Relaxed structures: Pnma Co2Si(101) on F-43m AlSb(111)A

4 cells of Co2Si(101) on 8 of AlSb(111)A, with [10-1] along [10-1]; the film is strained by +3.2% and +2.9% in the plane and −2.4% along its normal. The learned potential PET-MAD placed the film on the substrate, for up to three pairs of terminations. DFT then relaxed up to 6 Å on each side of the interface, with the rest of the substrate held and the rest of the film rigid, and the same atoms of each slab alone.

The interface (56 Al, 96 Co, 56 Sb and 48 Si atoms), relaxed in r2SCAN+rVV10:
256
Lattice="8.7189 0 0 0 15.1016 0 0 0 50.4" pbc="T T F"
Al 0.002 5.039 7.683
Al 4.361 12.589 7.683
Sb 4.36 2.517 8.418
Sb 0.001 10.068 8.418
Sb 0.002 2.628 8.793
Sb 2.092 6.245 8.793
Sb 6.631 6.24 8.796
Sb 4.361 10.179 8.793
Sb 2.272 13.791 8.796
Sb 6.452 13.796 8.793
Al 0.003 0.008 9.351
Al 4.362 7.559 9.351
Al 4.361 0.185 9.674
Al 2.34 3.688 9.669
Al 6.38 3.685 9.669
Al 0.002 7.736 9.674
Al 2.021 11.236 9.669
Al 6.699 11.239 9.669
Sb 0.001 0 12.126
Sb 4.361 7.551 12.126
Sb 4.36 0.008 12.323
Sb 2.188 3.77 12.319
Sb 6.532 3.77 12.319
Sb 0 7.559 12.323
Sb 2.173 11.321 12.319
Sb 6.548 11.321 12.319
Al 2.18 1.258 13.145
Al 6.539 1.258 13.145
Al 0 5.034 13.145
Al 4.359 5.034 13.145
Al 2.18 8.809 13.145
Al 6.539 8.809 13.145
Al 0 12.585 13.145
Al 4.359 12.585 13.145
Sb 2.18 1.258 15.815
Sb 6.539 1.258 15.815
Sb 0 5.034 15.815
Sb 4.359 5.034 15.815
Sb 2.18 8.809 15.815
Sb 6.539 8.809 15.815
Sb 0 12.585 15.815
Sb 4.359 12.585 15.815
Al 0 2.517 16.705
Al 4.359 2.517 16.705
Al 2.18 6.292 16.705
Al 6.539 6.292 16.705
Al 0 10.068 16.705
Al 4.359 10.068 16.705
Al 2.18 13.843 16.705
Al 6.539 13.843 16.705
Sb 0 2.517 19.374
Sb 4.359 2.517 19.374
Sb 2.18 6.292 19.374
Sb 6.539 6.292 19.374
Sb 0 10.068 19.374
Sb 4.359 10.068 19.374
Sb 2.18 13.843 19.374
Sb 6.539 13.843 19.374
Al 0 0 20.264
Al 4.359 0 20.264
Al 2.18 3.775 20.264
Al 6.539 3.775 20.264
Al 0 7.551 20.264
Al 4.359 7.551 20.264
Al 2.18 11.326 20.264
Al 6.539 11.326 20.264
Sb 0 0 22.934
Sb 4.359 0 22.934
Sb 2.18 3.775 22.934
Sb 6.539 3.775 22.934
Sb 0 7.551 22.934
Sb 4.359 7.551 22.934
Sb 2.18 11.326 22.934
Sb 6.539 11.326 22.934
Al 2.18 1.258 23.824
Al 6.539 1.258 23.824
Al 0 5.034 23.824
Al 4.359 5.034 23.824
Al 2.18 8.809 23.824
Al 6.539 8.809 23.824
Al 0 12.585 23.824
Al 4.359 12.585 23.824
Sb 2.133 1.292 26.489
Sb 6.509 1.375 26.467
Sb 4.319 5.136 26.529
Sb 0.091 5.157 26.504
Sb 2.243 8.789 26.469
Sb 6.562 8.914 26.467
Sb 4.385 12.671 26.533
Sb 0.175 12.754 26.489
Al 0.098 10.197 27.16
Al 6.633 13.945 27.24
Al 4.284 2.594 27.33
Al 6.578 6.38 27.288
Al 8.691 2.654 27.362
Al 4.356 10.14 27.362
Al 2.199 6.388 27.741
Al 2.32 13.979 27.716
Sb 8.715 9.214 29.607
Sb 0.042 1.347 29.699
Sb 7.051 5.779 29.904
Sb 6.589 13.363 29.859
Sb 4.085 2.398 30.031
Sb 3.961 9.954 30.03
Al 6.802 3.038 30.083
Al 6.573 10.601 30.088
Sb 3.691 6.22 30.184
Sb 1.23 12.819 30.214
Al 0.999 6.749 30.425
Al 3.658 14.059 30.481
Al 1.754 2.503 31.357
Al 1.704 10.034 31.424
Co 3.334 4.292 31.883
Co 3.277 8.133 31.899
Co 3.234 11.885 31.862
Co 3.442 0.76 32.003
Co 5.562 6.292 31.962
Co 5.483 13.883 32.02
Si 6.741 0.637 32.059
Co 5.475 2.506 32.069
Si 6.697 8.209 32.065
Co 5.382 10.063 32.078
Co 8.164 13.764 32.113
Co 8.11 2.496 32.163
Si 6.737 4.367 32.212
Co 8.168 6.271 32.223
Co 8.03 10.072 32.163
Si 6.686 11.936 32.215
Si 1.114 4.554 32.598
Si 1.238 0.399 32.651
Si 1.118 7.95 32.735
Si 1.091 12.044 32.801
Si 3.575 6.239 33.279
Si 3.506 13.825 33.259
Si 3.531 10.021 33.411
Si 3.582 2.525 33.456
Co 5.19 8.117 33.739
Co 5.246 0.605 33.764
Co 5.18 4.392 33.764
Co 5.133 11.947 33.759
Co 1.188 2.471 33.87
Co 1.15 9.996 33.875
Co 8.014 0.557 33.981
Co 8.032 4.355 34.047
Co 7.954 8.139 34.022
Co 1.1 6.22 34.099
Co 7.962 11.909 34.072
Co 1.102 13.829 34.081
Si 6.641 2.47 34.161
Si 6.601 6.249 34.188
Si 6.593 10.023 34.164
Si 6.608 13.805 34.176
Co 2.845 0.57 34.487
Co 2.794 4.419 34.456
Co 2.81 8.084 34.457
Co 2.788 11.955 34.461
Co 4.577 13.813 35.336
Co 4.657 2.476 35.407
Co 4.585 6.252 35.359
Co 4.612 10.028 35.378
Si 0.85 0.607 35.695
Si 0.867 4.343 35.735
Si 0.838 8.148 35.696
Si 0.85 11.902 35.725
Co 8.2 2.47 35.826
Co 8.179 10.021 35.837
Co 6.327 0.58 35.889
Co 6.309 4.375 35.886
Co 8.169 6.24 35.863
Co 6.293 8.141 35.886
Co 6.279 11.925 35.892
Co 8.17 13.804 35.866
Co 2.179 2.475 36.126
Co 2.16 10.022 36.124
Co 2.174 6.256 36.186
Co 2.171 13.809 36.179
Si 3.976 0.588 36.494
Si 3.95 4.37 36.474
Si 3.951 8.139 36.478
Si 3.946 11.924 36.474
Si 6.286 2.479 37.213
Si 6.286 6.254 37.213
Si 6.286 10.03 37.213
Si 6.286 13.805 37.213
Co 8.101 0.582 37.548
Co 8.101 4.357 37.548
Co 8.101 8.133 37.548
Co 8.101 11.908 37.548
Co 3.972 2.48 37.842
Co 3.972 6.255 37.842
Co 3.972 10.03 37.842
Co 3.972 13.806 37.842
Co 2.087 0.593 37.857
Co 2.087 4.369 37.857
Co 2.087 8.144 37.857
Co 2.087 11.919 37.857
Si 0.712 2.476 38.012
Si 0.712 6.251 38.012
Si 0.712 10.027 38.012
Si 0.712 13.802 38.012
Co 5.699 0.591 38.385
Co 5.699 4.367 38.385
Co 5.699 8.142 38.385
Co 5.699 11.917 38.385
Co 7.412 2.477 39.186
Co 7.412 6.252 39.186
Co 7.412 10.027 39.186
Co 7.412 13.803 39.186
Si 3.67 0.591 39.544
Si 3.67 4.367 39.544
Si 3.67 8.142 39.544
Si 3.67 11.917 39.544
Co 0.456 0.589 39.68
Co 2.313 2.478 39.681
Co 0.456 4.364 39.68
Co 2.313 6.254 39.681
Co 0.456 8.14 39.68
Co 2.313 10.029 39.681
Co 0.456 11.915 39.68
Co 2.313 13.804 39.681
Co 5.013 2.479 40.019
Co 5.013 6.255 40.019
Co 5.013 10.03 40.019
Co 5.013 13.806 40.019
Si 6.817 0.589 40.404
Si 6.817 4.364 40.404
Si 6.817 8.14 40.404
Si 6.817 11.915 40.404
Si 0.322 2.478 40.936
Si 0.322 6.254 40.936
Si 0.322 10.029 40.936
Si 0.322 13.805 40.936
Co 2.188 0.592 41.424
Co 2.188 4.367 41.424
Co 2.188 8.142 41.424
Co 2.188 11.918 41.424
Co 4.846 0.592 41.605
Co 4.846 4.367 41.605
Co 4.846 8.142 41.605
Co 4.846 11.918 41.605
Co 6.801 2.476 41.668
Co 6.801 6.251 41.668
Co 6.801 10.027 41.668
Co 6.801 13.802 41.668
Si 3.518 2.48 41.815
Si 3.518 6.255 41.815
Si 3.518 10.031 41.815
Si 3.518 13.806 41.815
Co 8.52 0.592 42.066
Co 8.52 4.367 42.066
Co 8.52 8.142 42.066
Co 8.52 11.918 42.066
Co 1.453 2.48 42.761
Co 1.453 6.255 42.761
Co 1.453 10.031 42.761
Co 1.453 13.806 42.761

The strained slab of Pnma Co2Si(101) alone (96 Co and 48 Si atoms), relaxed in r2SCAN+rVV10:
144
Lattice="8.7189 0 0 0 15.1016 0 0 0 24" pbc="T T F"
Si 6.743 0.596 6.575
Si 6.743 4.371 6.575
Si 6.743 8.146 6.575
Si 6.743 11.922 6.575
Co 3.44 0.596 6.72
Co 5.453 2.483 6.736
Co 3.44 4.372 6.72
Co 5.453 6.259 6.736
Co 3.44 8.147 6.72
Co 5.453 10.034 6.736
Co 3.44 11.922 6.72
Co 5.453 13.81 6.736
Co 8.089 2.483 6.945
Co 8.089 6.258 6.945
Co 8.089 10.034 6.945
Co 8.089 13.809 6.945
Si 1.144 0.596 7.234
Si 1.144 4.371 7.234
Si 1.144 8.146 7.234
Si 1.144 11.922 7.234
Si 3.503 2.484 7.967
Si 3.503 6.259 7.966
Si 3.503 10.035 7.967
Si 3.503 13.81 7.966
Co 5.251 0.596 8.358
Co 5.251 4.371 8.358
Co 5.251 8.147 8.358
Co 5.251 11.922 8.358
Co 1.159 2.483 8.588
Co 1.159 6.259 8.588
Co 1.159 10.034 8.588
Co 1.159 13.809 8.588
Co 8.017 0.595 8.654
Co 8.017 4.371 8.654
Co 8.017 8.146 8.654
Co 8.017 11.921 8.654
Si 6.629 2.483 8.77
Si 6.629 6.259 8.77
Si 6.629 10.034 8.77
Si 6.629 13.809 8.77
Co 2.819 0.596 9.142
Co 2.819 4.372 9.142
Co 2.819 8.147 9.142
Co 2.819 11.922 9.142
Co 4.628 2.485 9.969
Co 4.628 6.26 9.969
Co 4.628 10.035 9.969
Co 4.628 13.811 9.969
Si 0.855 0.595 10.315
Si 0.855 4.37 10.315
Si 0.855 8.146 10.315
Si 0.855 11.921 10.315
Co 6.331 0.597 10.489
Co 8.203 2.481 10.459
Co 6.331 4.372 10.489
Co 8.203 6.256 10.459
Co 6.332 8.148 10.489
Co 8.203 10.031 10.459
Co 6.331 11.923 10.489
Co 8.203 13.807 10.459
Co 2.188 2.485 10.78
Co 2.188 6.26 10.78
Co 2.188 10.036 10.78
Co 2.188 13.811 10.78
Si 3.995 0.597 11.101
Si 3.995 4.373 11.101
Si 3.995 8.148 11.101
Si 3.995 11.924 11.101
Si 6.307 2.485 11.823
Si 6.307 6.261 11.823
Si 6.307 10.036 11.823
Si 6.307 13.811 11.823
Co 8.122 0.588 12.158
Co 8.122 4.364 12.158
Co 8.122 8.139 12.158
Co 8.122 11.914 12.158
Co 2.108 0.599 12.466
Co 3.993 2.486 12.452
Co 2.108 4.375 12.466
Co 3.993 6.261 12.452
Co 2.108 8.15 12.466
Co 3.993 10.037 12.452
Co 2.108 11.925 12.466
Co 3.993 13.812 12.452
Si 0.732 2.482 12.621
Si 0.732 6.258 12.621
Si 0.732 10.033 12.621
Si 0.732 13.808 12.621
Co 5.72 0.597 12.995
Co 5.72 4.373 12.995
Co 5.72 8.148 12.995
Co 5.72 11.923 12.995
Co 7.432 2.483 13.796
Co 7.432 6.258 13.796
Co 7.432 10.034 13.796
Co 7.432 13.809 13.796
Si 3.69 0.597 14.154
Si 3.69 4.373 14.154
Si 3.69 8.148 14.154
Si 3.69 11.924 14.154
Co 0.477 0.595 14.29
Co 2.333 2.485 14.291
Co 0.477 4.37 14.29
Co 2.333 6.26 14.291
Co 0.477 8.146 14.29
Co 2.333 10.035 14.291
Co 0.477 11.921 14.29
Co 2.333 13.811 14.291
Co 5.034 2.486 14.629
Co 5.034 6.261 14.629
Co 5.034 10.036 14.629
Co 5.034 13.812 14.629
Si 6.838 0.595 15.014
Si 6.838 4.37 15.014
Si 6.838 8.146 15.014
Si 6.838 11.921 15.014
Si 0.343 2.485 15.546
Si 0.343 6.26 15.546
Si 0.343 10.035 15.546
Si 0.343 13.811 15.546
Co 2.208 0.598 16.034
Co 2.208 4.373 16.034
Co 2.208 8.149 16.034
Co 2.208 11.924 16.034
Co 4.867 0.598 16.215
Co 4.867 4.373 16.215
Co 4.867 8.149 16.215
Co 4.867 11.924 16.215
Co 6.822 2.482 16.278
Co 6.822 6.258 16.278
Co 6.822 10.033 16.278
Co 6.822 13.808 16.278
Si 3.539 2.486 16.424
Si 3.539 6.262 16.424
Si 3.539 10.037 16.424
Si 3.539 13.812 16.424
Co 8.541 0.598 16.676
Co 8.541 4.373 16.676
Co 8.541 8.148 16.676
Co 8.541 11.924 16.676
Co 1.473 2.486 17.371
Co 1.473 6.262 17.371
Co 1.473 10.037 17.371
Co 1.473 13.812 17.371
